Relaxed crystal structures

KCrSnO4 (Pm), relaxed in r2SCAN+U:
{"group": "Pm", "cell": {"a": 5.266, "b": 3.113, "c": 6.532, "beta": 105.03}, "sites": [["K", "1a", 0, 0, 0], ["Cr", "1a", 0.1505, 0, 0.5098], ["Sn", "1b", 0.644, 0.5, 0.4911], ["O", "1a", 0.5341, 0, 0.6636], ["O", "1a", 0.7726, 0, 0.3321], ["O", "1b", 0.0357, 0.5, 0.6645], ["O", "1b", 0.249, 0.5, 0.3426]]}

Ca2FeCrO5 (Ima2), relaxed in r2SCAN+U:
{"group": "Ima2", "cell": {"a": 14.532, "b": 5.604, "c": 5.385}, "sites": [["Ca", "8c", 0.1053, 0.0265, 0.49], ["Cr", "4a", 0, 0, 0.0019], ["Fe", "4b", 0.25, 0.9311, 0.9466], ["O", "8c", 0.9842, 0.2535, 0.2495], ["O", "8c", 0.1376, 0.0697, 0.0221], ["O", "4b", 0.25, 0.878, 0.5949]]}

Bi2FeCrO6 (Pc), relaxed in r2SCAN+U:
{"group": "Pc", "cell": {"a": 7.904, "b": 5.546, "c": 5.586, "beta": 89.44}, "sites": [["Bi", "2a", 0.297, 0.7504, 0.594], ["Bi", "2a", 0.794, 0.7478, 0.5992], ["Fe", "2a", 0.0188, 0.7511, 0.0454], ["Cr", "2a", 0.5138, 0.7498, 0.034], ["O", "2a", 0.9646, 0.979, 0.3004], ["O", "2a", 0.0297, 0.4501, 0.2282], ["O", "2a", 0.2639, 0.8144, 0.0031], ["O", "2a", 0.5294, 0.0437, 0.2357], ["O", "2a", 0.4643, 0.5193, 0.2982], ["O", "2a", 0.7569, 0.6793, 0.0001]]}

Ba2Fe4Cr2O11 (R3), relaxed in r2SCAN+U:
{"group": "R3", "cell": {"a": 5.196, "c": 34.384}, "sites": [["Ba", "3a", 0, 0, 0.4313], ["Ba", "3a", 0, 0, 0.5643], ["Cr", "3a", 0, 0, 0.3295], ["Cr", "3a", 0, 0, 0.6662], ["Fe", "3a", 0, 0, 0.0419], ["Fe", "3a", 0, 0, 0.1499], ["Fe", "3a", 0, 0, 0.8457], ["Fe", "3a", 0, 0, 0.9537], ["O", "3a", 0, 0, 0.096], ["O", "3a", 0, 0, 0.8996], ["O", "9b", 0.3512, -0.0088, 0.0295], ["O", "9b", 0.6489, 0.0088, 0.9662], ["O", "9b", 0.3333, 0.9855, 0.1645]]}

Sr2Fe4Cr2O11 (P1), relaxed in r2SCAN+U:
{"group": "P1", "cell": {"a": 5.155, "b": 5.146, "c": 11.377, "alpha": 78.44, "beta": 101.32, "gamma": 120.49}, "sites": [["Sr", "1a", 0.433, 0.567, 0.3], ["Sr", "1a", 0.5952, 0.3967, 0.714], ["Cr", "1a", 0.3051, 0.6123, 1.0003], ["Cr", "1a", 0.6421, 0.2758, 0.0133], ["Fe", "1a", 0.014, 0.9018, 0.1472], ["Fe", "1a", 0.2074, 0.8748, 0.4667], ["Fe", "1a", 0.9046, 0.1749, 0.5471], ["Fe", "1a", 0.9294, -0.0167, 0.8662], ["O", "1a", 0.0034, 0.8001, 0.3131], ["O", "1a", 0.8245, -0.0321, 0.7007], ["O", "1a", 0.5857, 0.957, 0.4372], ["O", "1a", 0.2705, 0.24, 0.5069], ["O", "1a", 0.9862, 0.5536, 0.5762], ["O", "1a", 0.355, 0.9036, 0.108], ["O", "1a", 0.0133, 0.2765, 0.1077], ["O", "1a", 0.6372, 0.5645, 0.1031], ["O", "1a", 0.5945, -0.0114, 0.908], ["O", "1a", 0.937, 0.6122, 0.9095], ["O", "1a", 0.3064, 0.3262, 0.9045]]}

Ba2Fe4Cr2O11 (C2), relaxed in r2SCAN+U:
{"group": "C2", "cell": {"a": 5.176, "b": 8.985, "c": 23.029, "beta": 89.01}, "sites": [["Ba", "2a", 0, 0.6667, 0], ["Ba", "4c", 0.9938, 0.3396, 0.2956], ["Ba", "2b", 0, 0.3377, 0.5], ["Cr", "4c", 0.989, 0.3333, 0.1454], ["Cr", "4c", 0.4891, 0.1667, 0.1506], ["Fe", "4c", 0.9938, -0.0002, 0.0811], ["Fe", "4c", 0.9834, 0.0002, 0.2153], ["Fe", "4c", 0.0109, 0.0194, 0.3756], ["Fe", "4c", 0.521, 0.1804, 0.4212], ["O", "2a", 0, 0.9999, 0], ["O", "4c", 0.6367, 0.0044, 0.1007], ["O", "4c", 0.1635, 0.82, 0.1007], ["O", "4c", 0.1763, 0.1753, 0.1008], ["O", "4c", 0.3406, 0.9961, 0.1958], ["O", "4c", 0.8151, 0.1801, 0.1954], ["O", "4c", 0.8021, 0.8251, 0.1945], ["O", "4c", 0.9559, 0.9904, 0.2963], ["O", "4c", 0.3661, 0.0372, 0.3769], ["O", "4c", 0.8661, 0.1993, 0.3988], ["O", "4c", 0.3744, 0.3672, 0.4194], ["O", "2b", 0, 0.629, 0.5]]}

Pb2Fe4Cr2O11 (R3), relaxed in r2SCAN+U:
{"group": "R3", "cell": {"a": 5.18, "c": 34.788}, "sites": [["Pb", "3a", 0, 0, 0.4428], ["Pb", "3a", 0, 0, 0.5729], ["Cr", "3a", 0, 0, 0.3238], ["Cr", "3a", 0, 0, 0.6611], ["Fe", "3a", 0, 0, 0.0389], ["Fe", "3a", 0, 0, 0.1443], ["Fe", "3a", 0, 0, 0.843], ["Fe", "3a", 0, 0, 0.9492], ["O", "3a", 0, 0, 0.092], ["O", "3a", 0, 0, 0.896], ["O", "9b", 0.3404, 0.9919, 0.0205], ["O", "9b", 0.6434, 0.0138, 0.9584], ["O", "9b", 0.6483, 0.9893, 0.1576]]}

Ba2Fe4Cr2O11 (R-3c), relaxed in r2SCAN+U:
{"group": "R-3c", "cell": {"a": 5.195, "c": 68.791}, "sites": [["Ba", "12c", 0, 0, 0.2167], ["Cr", "12c", 0, 0, 0.1658], ["Fe", "12c", 0, 0, 0.0221], ["Fe", "12c", 0, 0, 0.0761], ["O", "12c", 0, 0, 0.0491], ["O", "36f", 0.9911, 0.3512, 0.0158], ["O", "18e", 0.3188, 0, 0.25]]}

Ba2Fe4Cr2O11 (R32), relaxed in r2SCAN+U:
{"group": "R32", "cell": {"a": 5.227, "c": 68.174}, "sites": [["Ba", "6c", 0, 0, 0.3991], ["Ba", "6c", 0, 0, 0.466], ["Cr", "6c", 0, 0, 0.0184], ["Cr", "6c", 0, 0, 0.3479], ["Fe", "6c", 0, 0, 0.7031], ["Fe", "6c", 0, 0, 0.7578], ["Fe", "6c", 0, 0, 0.1056], ["Fe", "6c", 0, 0, 0.1598], ["O", "9d", 0.3102, 0, 0], ["O", "18f", 0.3143, 0.3484, 0.0318], ["O", "6c", 0, 0, 0.7306], ["O", "18f", 0.335, 0.9882, 0.0987], ["O", "6c", 0, 0, 0.1327], ["O", "9e", 0.6816, 0, 0.5]]}

Ba2Fe4Cr2O11 (C2), relaxed in r2SCAN+U:
{"group": "C2", "cell": {"a": 9.058, "b": 5.21, "c": 22.892, "beta": 96.68}, "sites": [["Ba", "4c", 0.8975, 0.4838, 0.1971], ["Ba", "4c", 0.9535, 0.501, 0.3943], ["Cr", "4c", 0.0165, -0.0185, 0.0552], ["Cr", "4c", 0.8461, 0.4813, 0.0437], ["Fe", "4c", 0.6987, -0.0182, 0.1098], ["Fe", "4c", 0.7546, -0.0108, 0.2737], ["Fe", "4c", 0.1036, 0.9819, 0.3197], ["Fe", "4c", 0.1563, 0.0447, 0.4785], ["O", "2a", 0, 0.2919, 0], ["O", "4c", 0.1551, 0.8264, 0], ["O", "4c", 0.0109, 0.6497, 0.0951], ["O", "4c", 0.2027, 0.1213, 0.0956], ["O", "4c", 0.8711, 0.1716, 0.0957], ["O", "4c", 0.7155, 0.982, 0.1922], ["O", "4c", 0.932, 0.8161, 0.2898], ["O", "4c", 0.7709, 0.3306, 0.2955], ["O", "4c", 0.0989, 0.3284, 0.3038], ["O", "4c", 0.1166, 0.9294, 0.4008], ["O", "4c", 0.3092, 0.274, 0.47], ["O", "2b", 0, 0.2433, 0.5]]}

Sr2Fe4Cr2O11 (C2), relaxed in r2SCAN+U:
{"group": "C2", "cell": {"a": 8.921, "b": 5.185, "c": 22.039, "beta": 96.39}, "sites": [["Sr", "4c", 0.9067, 0.501, 0.197], ["Sr", "4c", 0.9849, 0.4505, 0.4035], ["Cr", "4c", 0.0171, -0.0159, 0.0594], ["Cr", "4c", 0.8459, 0.483, 0.0448], ["Fe", "4c", 0.699, -0.0187, 0.1167], ["Fe", "4c", 0.7904, -0.0022, 0.279], ["Fe", "4c", 0.1384, 0.9851, 0.3197], ["Fe", "4c", 0.1546, -0.0464, 0.4782], ["O", "2a", 0, 0.2892, 0], ["O", "4c", 0.1539, 0.8306, -0.0002], ["O", "4c", 0.0104, 0.6507, 0.0991], ["O", "4c", 0.2058, 0.1216, 0.1004], ["O", "4c", 0.8715, 0.177, 0.1021], ["O", "4c", 0.6913, 0.9608, 0.2009], ["O", "4c", 0.9797, 0.8777, 0.2647], ["O", "4c", 0.8216, 0.3456, 0.3008], ["O", "4c", 0.1787, 0.3333, 0.3333], ["O", "4c", 0.0958, 0.8796, 0.3966], ["O", "4c", 0.3317, 0.1393, 0.4825], ["O", "2b", 0, 0.1631, 0.5]]}
